Relaxed structures from a DFT study of one Ag atom on free-standing monolayer 1T-ZrS2 with two S vacancies, one in each face and as close as they can be

They can include metastable forms and reference structures, such as a clean host or a free molecule. Learned potentials proposed many of the starting structures, and made any amorphous part.

A slab (2 S and 1 Zr atoms), relaxed in r2SCAN+rVV10:
3
Lattice="3.6784 0 0 -1.8392 3.1856 0 0 0 17" pbc="T T F"
S 0 0 7.06
Zr 0 2.124 8.5
S 1.839 1.062 9.94

A slab (30 S and 16 Zr atoms), relaxed in r2SCAN+rVV10:
46
Lattice="14.7135 0 0 -7.3568 12.7423 0 0 0 17" pbc="T T F"
S 4.731 2.732 6.928
S 8.281 8.88 6.949
S 11.832 2.73 6.955
S -0.92 5.841 7.025
S 2.769 5.811 7.007
S 10.064 5.809 6.977
S -2.756 9.023 7.022
S 0.911 9.021 7.009
S -0.937 12.236 7.006
S 8.282 2.656 7.064
S 6.44 5.844 7.062
S 4.582 9.102 7.121
S 2.816 12.161 7.122
S 0.837 2.495 7.19
S -4.771 12.22 7.182
Zr 3.039 1.754 8.271
Zr 2.706 7.883 8.435
Zr 0.823 11.144 8.435
Zr 10.064 1.619 8.519
Zr 13.522 2.062 8.506
Zr 0.922 4.835 8.485
Zr 8.294 4.789 8.543
Zr -2.835 4.91 8.502
Zr -4.522 7.832 8.498
Zr 6.435 7.907 8.515
Zr -0.938 7.953 8.457
Zr -6.165 10.681 8.495
Zr -2.708 11.123 8.481
Zr 6.534 1.598 8.564
Zr 4.651 4.86 8.565
Zr 4.317 10.988 8.729
S 12.128 0.522 9.818
S 6.52 10.247 9.81
S 4.541 0.581 9.878
S 2.775 3.64 9.879
S 0.917 6.898 9.937
S -0.925 10.087 9.937
S 8.294 0.506 9.994
S 6.445 3.721 9.991
S 10.113 3.719 9.978
S -2.707 6.933 10.023
S 4.587 6.931 9.993
S 8.277 6.901 9.975
S -4.475 10.012 10.045
S -0.924 3.863 10.052
S 2.626 10.011 10.072

A slab (1 Ag, 30 S and 16 Zr atoms, net moment 1 μB), relaxed in r2SCAN+rVV10:
47
Lattice="14.7135 0 0 -7.3568 12.7423 0 0 0 17" pbc="T T F"
S 4.659 2.692 6.92
S 11.897 2.667 6.93
S -0.941 5.835 6.908
S 2.787 5.827 6.902
S 10.053 5.806 6.905
S -2.776 9.013 6.908
S 0.919 9.028 6.924
S 8.256 8.972 6.928
S -0.918 12.246 6.902
S 0.867 2.601 6.954
S 8.275 2.646 7.019
S 6.427 5.847 7.019
S -4.672 12.196 6.952
S 4.589 9.096 7.062
S 2.814 12.172 7.062
Zr 2.857 1.652 8.24
Zr 0.93 4.833 8.341
Zr -0.945 7.952 8.331
Zr -2.708 11.135 8.339
Zr 10.087 1.599 8.446
Zr -1.026 1.949 8.43
Zr 11.887 4.87 8.379
Zr 2.693 7.884 8.375
Zr 6.425 7.94 8.445
Zr 10.158 7.863 8.378
Zr -6.184 10.883 8.427
Zr 0.815 11.137 8.375
Zr 6.455 1.593 8.474
Zr 4.605 4.798 8.474
Zr 8.274 4.779 8.495
Zr 4.304 10.982 8.68
S 4.521 0.527 9.804
S 12.124 0.506 9.756
S 2.715 3.655 9.804
S 0.876 6.885 9.821
S -0.959 10.062 9.82
S 6.499 10.251 9.755
S 8.266 0.506 9.893
S 6.418 3.708 9.921
S 10.126 3.715 9.887
S -0.909 3.804 9.919
S -2.733 6.92 9.872
S 4.569 6.91 9.893
S 8.278 6.915 9.886
S -4.52 10.057 9.917
S 2.601 9.999 10.014
Ag 0.842 0.487 10.099

A slab (30 S and 16 Zr atoms), relaxed in r2SCAN+rVV10:
46
Lattice="14.7135 0 0 -7.3568 12.7423 0 0 0 17" pbc="T T F"
S 4.754 2.747 6.923
S 11.909 2.667 7
S -0.928 5.83 7.009
S 2.794 5.829 6.993
S 10.084 5.827 7.016
S -2.778 9.03 7.014
S 0.916 9.027 7.004
S 8.26 8.991 7.015
S -0.918 12.25 6.996
S 0.883 2.534 7.096
S 8.317 2.674 7.094
S 6.473 5.869 7.096
S 4.594 9.096 7.145
S -4.736 12.242 7.114
S 2.815 12.173 7.143
Zr 3.024 1.75 8.227
Zr 0.932 4.802 8.442
Zr 2.698 7.887 8.449
Zr -0.939 7.956 8.421
Zr 0.82 11.139 8.449
Zr -2.736 11.154 8.449
Zr 6.535 1.607 8.549
Zr 10.097 1.595 8.543
Zr -1.078 1.886 8.481
Zr -2.807 4.869 8.496
Zr 4.657 4.859 8.55
Zr -4.547 7.88 8.503
Zr 6.428 7.948 8.549
Zr -6.269 10.867 8.51
Zr 8.298 4.793 8.582
Zr 4.329 10.995 8.758
S 4.538 0.577 9.85
S 2.764 3.646 9.848
S 12.099 0.504 9.869
S 0.884 6.877 9.902
S -0.96 10.074 9.904
S 6.475 10.219 9.889
S 8.278 0.5 9.992
S 6.438 3.719 9.999
S 10.137 3.714 9.983
S -0.898 3.753 9.985
S -2.726 6.921 9.979
S 4.568 6.92 9.995
S 8.283 6.921 9.988
S -4.553 10.087 10.001
S 2.607 10.002 10.077
